Relaxed structures: Fm-3m SrO(100) on I4/mmm Ba4Sb2O(001)

2 cells of SrO(100) on 1 of Ba4Sb2O(001), with [010] along [010]; the film is strained by +2.0% and +2.0% in the plane and −0.8% along its normal. The learned potential PET-MAD placed the film on the substrate, for up to three pairs of terminations. DFT then relaxed up to 6 Å on each side of the interface, with the rest of the substrate held and the rest of the film rigid, and the same atoms of each slab alone.

The interface (12 Ba, 17 O, 6 Sb and 14 Sr atoms), relaxed in r2SCAN+rVV10:
49
Lattice="5.2513 0 0 0 5.2513 0 0 0 56" pbc="T T F"
Ba 0 0.003 6.751
Sb 2.627 2.626 7.318
O 0.005 0.003 9.387
Ba 2.623 0 9.735
Ba 0.003 2.629 9.738
Sb 2.626 2.626 12.373
Ba 0 0 12.972
Ba 2.626 2.626 15.871
Sb 0 0 16.471
Ba 2.626 0 18.98
Ba 0 2.626 18.98
O 2.626 2.626 18.98
Sb 0 0 21.488
Ba 2.626 2.626 22.088
Ba 0 0 24.987
Sb 2.626 2.626 25.587
Ba 0.003 2.626 28.116
Ba 2.628 5.25 28.116
O 0.002 0.001 28.153
Sb 2.63 2.625 30.68
Ba 0.004 0.005 31.106
O 0.004 0.012 33.758
Sr 2.63 0.013 33.966
Sr 0.005 2.637 33.965
O 2.627 2.642 34.23
Sr 0.005 0.013 36.512
O 2.631 0.014 36.498
O 0.004 2.639 36.497
Sr 2.631 2.639 36.558
O 0.005 0.014 39.074
Sr 2.63 0.014 39.074
Sr 0.005 2.64 39.074
O 2.63 2.64 39.074
Sr 0.005 0.014 41.628
O 2.63 0.014 41.628
O 0.005 2.64 41.628
Sr 2.63 2.64 41.628
O 0.005 0.014 44.182
Sr 2.63 0.014 44.182
Sr 0.005 2.64 44.182
O 2.63 2.64 44.182
Sr 0.006 0.016 46.738
O 2.627 0.011 46.741
O 0.001 2.637 46.741
Sr 2.632 2.641 46.738
O 0.003 0.004 49.196
O 2.629 2.63 49.196
Sr 2.629 0.012 49.255
Sr 0.003 2.638 49.255

The strained slab of Fm-3m SrO(100) alone (14 O and 14 Sr atoms), relaxed in r2SCAN+rVV10:
28
Lattice="5.2513 0 0 0 5.2513 0 0 0 28.8" pbc="T T F"
O 0.008 0.013 6.837
Sr 2.633 0.017 6.784
Sr 0.007 2.643 6.784
O 2.633 2.639 6.837
Sr 0.008 0.018 9.3
O 2.633 0.017 9.275
O 0.007 2.642 9.275
Sr 2.633 2.643 9.3
O 0.008 0.018 11.846
Sr 2.634 0.018 11.846
Sr 0.008 2.644 11.846
O 2.634 2.644 11.846
Sr 0.008 0.018 14.4
O 2.634 0.018 14.4
O 0.008 2.644 14.4
Sr 2.634 2.644 14.4
O 0.008 0.018 16.954
Sr 2.634 0.018 16.954
Sr 0.008 2.644 16.954
O 2.634 2.644 16.954
Sr 0.01 0.02 19.51
O 2.63 0.015 19.513
O 0.004 2.641 19.513
Sr 2.636 2.645 19.51
O 0.006 0.008 21.968
Sr 2.632 0.016 22.027
Sr 0.006 2.642 22.027
O 2.632 2.634 21.968
